Relaxed structures from a DFT study of CCC adsorbed on Al/Rh-terminated RhAl(110)

They can include metastable forms and reference structures, such as a clean host or a free molecule. Learned potentials proposed many of the starting structures, and made any amorphous part.

A slab (Al32C3Rh32), relaxed in rev-vdW-DF2 with the first 32 atoms held:
67
Lattice="10.3569 0 0 -3.4523 9.7646 0 0 0 22.5" pbc="T T F"
Rh 0.863 1.221 6
Al 3.452 1.221 6
Rh 6.042 1.221 6
Al 8.631 1.221 6
Al 0 3.662 6
Rh 2.589 3.662 6
Al 5.178 3.662 6
Rh 7.768 3.662 6
Rh -0.863 6.103 6
Al 1.726 6.103 6
Rh 4.315 6.103 6
Al 6.905 6.103 6
Al -1.726 8.544 6
Rh 0.863 8.544 6
Al 3.452 8.544 6
Rh 6.042 8.544 6
Al 0 0 8.114
Rh 2.589 0 8.114
Al 5.178 0 8.114
Rh 7.768 0 8.114
Rh -0.863 2.441 8.114
Al 1.726 2.441 8.114
Rh 4.315 2.441 8.114
Al 6.905 2.441 8.114
Al -1.726 4.882 8.114
Rh 0.863 4.882 8.114
Al 3.452 4.882 8.114
Rh 6.042 4.882 8.114
Rh -2.589 7.324 8.114
Al 0 7.324 8.114
Rh 2.589 7.324 8.114
Al 5.179 7.324 8.114
Rh 0.868 1.212 10.177
Rh 6.048 1.221 10.221
Al 8.653 1.212 10.244
Rh 2.59 3.65 10.192
Al 0.008 3.671 10.221
Rh 7.752 3.689 10.183
Rh -0.874 6.109 10.184
Al 1.717 6.101 10.238
Rh 4.34 6.097 10.211
Al -1.74 8.54 10.24
Al 3.444 8.548 10.248
Rh 0.858 8.555 10.192
Rh 6.008 8.559 10.211
Al 3.457 1.223 10.258
Al 5.166 3.659 10.255
Al 6.901 6.11 10.258
Rh 2.55 0.004 12.246
Rh -0.797 2.477 12.216
Rh 0.826 4.894 12.249
Rh 2.57 7.312 12.232
Al 7.1 2.484 12.259
Rh 4.199 2.555 12.337
Rh 7.742 7.322 12.252
Rh 4.311 9.763 12.343
Al 10.333 0.01 12.439
Rh 5.939 4.842 12.386
Al -1.731 4.907 12.449
Al -0.037 7.311 12.444
Al 5.175 7.323 12.428
Al 1.706 2.459 12.485
Al 3.337 4.933 12.454
Al 1.603 9.664 12.452
C 6.428 0.855 13.638
C 5.721 3.376 13.739
C 5.938 2.083 13.954

A slab (Al32C3Rh32), relaxed in rev-vdW-DF2 with the first 32 atoms held:
67
Lattice="10.3569 0 0 -3.4523 9.7646 0 0 0 22.5" pbc="T T F"
Rh 0.863 1.221 6
Al 3.452 1.221 6
Rh 6.042 1.221 6
Al 8.631 1.221 6
Al 0 3.662 6
Rh 2.589 3.662 6
Al 5.178 3.662 6
Rh 7.768 3.662 6
Rh -0.863 6.103 6
Al 1.726 6.103 6
Rh 4.315 6.103 6
Al 6.905 6.103 6
Al -1.726 8.544 6
Rh 0.863 8.544 6
Al 3.452 8.544 6
Rh 6.042 8.544 6
Al 0 0 8.114
Rh 2.589 0 8.114
Al 5.178 0 8.114
Rh 7.768 0 8.114
Rh -0.863 2.441 8.114
Al 1.726 2.441 8.114
Rh 4.315 2.441 8.114
Al 6.905 2.441 8.114
Al -1.726 4.882 8.114
Rh 0.863 4.882 8.114
Al 3.452 4.882 8.114
Rh 6.042 4.882 8.114
Rh -2.589 7.324 8.114
Al 0 7.324 8.114
Rh 2.589 7.324 8.114
Al 5.179 7.324 8.114
Rh 0.828 8.569 10.142
Rh 0.838 1.238 10.187
Al 3.434 1.229 10.223
Rh 6.073 1.213 10.199
Rh 7.793 3.644 10.189
Rh 2.573 3.686 10.217
Al 5.192 3.663 10.226
Rh -0.846 6.076 10.199
Al 1.711 6.085 10.216
Al 6.907 6.09 10.227
Al -1.74 8.558 10.222
Al 3.465 8.565 10.216
Rh 6.013 8.552 10.216
Al 8.626 1.211 10.287
Al 0.007 3.67 10.287
Rh 4.304 6.111 10.256
Rh 2.521 0.048 12.243
Rh 4.303 2.431 12.209
Rh 6.103 4.839 12.231
Rh -2.583 7.338 12.209
Rh 2.327 7.509 12.159
Rh 9.489 2.444 12.29
Al 1.719 2.489 12.429
Rh 0.887 5.054 12.405
Rh 4.162 9.685 12.405
Al 6.857 9.755 12.429
Al 5.046 0.096 12.464
Al 6.89 2.398 12.451
Al 3.587 4.768 12.503
Al -1.69 4.911 12.452
Al 5.333 7.235 12.505
Al -0.134 7.416 12.464
C 2.39 5.877 13.702
C 3.887 7.993 13.703
C 3.138 6.935 14.065

A slab (Al32C3Rh32), relaxed in rev-vdW-DF2 with the first 32 atoms held:
67
Lattice="10.3569 0 0 -3.4523 9.7646 0 0 0 22.5" pbc="T T F"
Rh 0.863 1.221 6
Al 3.452 1.221 6
Rh 6.042 1.221 6
Al 8.631 1.221 6
Al 0 3.662 6
Rh 2.589 3.662 6
Al 5.178 3.662 6
Rh 7.768 3.662 6
Rh -0.863 6.103 6
Al 1.726 6.103 6
Rh 4.315 6.103 6
Al 6.905 6.103 6
Al -1.726 8.544 6
Rh 0.863 8.544 6
Al 3.452 8.544 6
Rh 6.042 8.544 6
Al 0 0 8.114
Rh 2.589 0 8.114
Al 5.178 0 8.114
Rh 7.768 0 8.114
Rh -0.863 2.441 8.114
Al 1.726 2.441 8.114
Rh 4.315 2.441 8.114
Al 6.905 2.441 8.114
Al -1.726 4.882 8.114
Rh 0.863 4.882 8.114
Al 3.452 4.882 8.114
Rh 6.042 4.882 8.114
Rh -2.589 7.324 8.114
Al 0 7.324 8.114
Rh 2.589 7.324 8.114
Al 5.179 7.324 8.114
Rh 0.87 1.225 10.204
Rh 6.04 1.22 10.185
Rh 2.582 3.658 10.204
Rh 7.768 3.663 10.185
Rh -0.881 6.077 10.171
Al 1.762 6.077 10.237
Rh 4.316 6.112 10.204
Rh 6.04 8.535 10.204
Al -1.762 8.57 10.237
Rh 0.881 8.57 10.171
Al 3.44 1.222 10.272
Al 8.623 1.226 10.251
Al 0.012 3.66 10.272
Al 5.186 3.656 10.252
Al 6.899 6.113 10.271
Al 3.457 8.534 10.272
Al 0 7.324 12.044
Rh 4.319 2.412 12.263
Rh -0.867 2.471 12.263
Rh 6.07 4.889 12.263
Rh 4.286 9.759 12.263
Al 10.275 0.058 12.43
Al 6.904 2.441 12.439
Al 3.534 4.824 12.431
Al -1.719 4.893 12.424
Rh 0.953 4.932 12.37
Rh 2.572 7.222 12.37
Rh -2.573 7.425 12.369
Rh -0.954 9.716 12.37
Al 1.719 9.755 12.424
Al 1.726 2.441 12.496
Al 5.178 7.324 12.495
C 1.049 6.583 13.723
C -1.05 8.064 13.723
C -0.001 7.324 14.121

A slab (Al32C3Rh32), relaxed in rev-vdW-DF2 with the first 32 atoms held:
67
Lattice="10.3569 0 0 -3.4523 9.7646 0 0 0 22.5" pbc="T T F"
Rh 0.863 1.221 6
Al 3.452 1.221 6
Rh 6.042 1.221 6
Al 8.631 1.221 6
Al 0 3.662 6
Rh 2.589 3.662 6
Al 5.178 3.662 6
Rh 7.768 3.662 6
Rh -0.863 6.103 6
Al 1.726 6.103 6
Rh 4.315 6.103 6
Al 6.905 6.103 6
Al -1.726 8.544 6
Rh 0.863 8.544 6
Al 3.452 8.544 6
Rh 6.042 8.544 6
Al 0 0 8.114
Rh 2.589 0 8.114
Al 5.178 0 8.114
Rh 7.768 0 8.114
Rh -0.863 2.441 8.114
Al 1.726 2.441 8.114
Rh 4.315 2.441 8.114
Al 6.905 2.441 8.114
Al -1.726 4.882 8.114
Rh 0.863 4.882 8.114
Al 3.452 4.882 8.114
Rh 6.042 4.882 8.114
Rh -2.589 7.324 8.114
Al 0 7.324 8.114
Rh 2.589 7.324 8.114
Al 5.179 7.324 8.114
Rh 0.871 1.215 10.202
Al 3.462 1.23 10.225
Rh 6.027 1.231 10.177
Al 8.628 1.217 10.232
Al 0.009 3.666 10.234
Rh 2.595 3.656 10.189
Rh 7.764 3.659 10.181
Rh -0.86 6.109 10.19
Rh 4.322 6.101 10.197
Al 6.892 6.083 10.196
Rh 0.852 8.542 10.213
Al 3.451 8.543 10.242
Rh 6.037 8.532 10.234
Al -1.718 8.552 10.211
Al 5.172 3.664 10.252
Al 1.726 6.105 10.254
Rh 7.684 0.066 12.237
Rh 9.476 2.454 12.235
Rh 6.059 4.91 12.232
Rh -2.503 7.269 12.192
Rh 2.51 -0.001 12.283
Rh 4.296 2.425 12.253
Rh 0.891 4.863 12.254
Rh 2.624 7.323 12.254
Al 6.876 2.478 12.416
Al -1.663 4.87 12.394
Al 3.461 4.883 12.428
Al 1.686 9.741 12.412
Al 10.244 0.056 12.466
Al 1.7 2.428 12.465
Al 5.156 7.389 12.634
Al 0.173 7.222 12.803
C -1.197 8.281 13.784
C 6.561 8.125 13.874
C -2.499 8.236 14.128

A slab (Al32C3Rh32), relaxed in rev-vdW-DF2 with the first 32 atoms held:
67
Lattice="10.3569 0 0 -3.4523 9.7646 0 0 0 22.5" pbc="T T F"
Rh 0.863 1.221 6
Al 3.452 1.221 6
Rh 6.042 1.221 6
Al 8.631 1.221 6
Al 0 3.662 6
Rh 2.589 3.662 6
Al 5.178 3.662 6
Rh 7.768 3.662 6
Rh -0.863 6.103 6
Al 1.726 6.103 6
Rh 4.315 6.103 6
Al 6.905 6.103 6
Al -1.726 8.544 6
Rh 0.863 8.544 6
Al 3.452 8.544 6
Rh 6.042 8.544 6
Al 0 0 8.114
Rh 2.589 0 8.114
Al 5.178 0 8.114
Rh 7.768 0 8.114
Rh -0.863 2.441 8.114
Al 1.726 2.441 8.114
Rh 4.315 2.441 8.114
Al 6.905 2.441 8.114
Al -1.726 4.882 8.114
Rh 0.863 4.882 8.114
Al 3.452 4.882 8.114
Rh 6.042 4.882 8.114
Rh -2.589 7.324 8.114
Al 0 7.324 8.114
Rh 2.589 7.324 8.114
Al 5.179 7.324 8.114
Rh 0.874 1.227 10.193
Rh 6.049 1.216 10.188
Al 0.005 3.654 10.23
Rh 2.598 3.652 10.215
Al 5.192 3.652 10.249
Rh 7.774 3.656 10.189
Rh -0.891 6.119 10.175
Al 1.693 6.126 10.205
Rh 4.327 6.098 10.215
Al 3.462 8.542 10.23
Rh 6.039 8.532 10.193
Al -1.745 8.557 10.249
Rh 0.838 8.565 10.175
Al 3.449 1.23 10.256
Al 8.651 1.206 10.255
Al 6.894 6.103 10.257
Rh 0.761 4.931 12.213
Al 3.248 5.026 12.233
Rh 2.509 7.404 12.213
Rh 2.566 0.034 12.257
Rh -0.795 2.443 12.26
Rh 4.426 2.372 12.281
Rh 6.143 4.801 12.282
Rh 7.729 7.334 12.257
Rh 4.336 9.7 12.26
Al 5.185 0.01 12.424
Al 10.35 0.006 12.444
Al 7.005 2.37 12.399
Al 8.624 4.873 12.424
Al -0.056 7.363 12.419
Al 1.785 2.521 12.701
Al 5.125 7.244 12.7
C 3.284 3.398 13.752
C 4.798 5.543 13.756
C 4.15 4.393 13.982
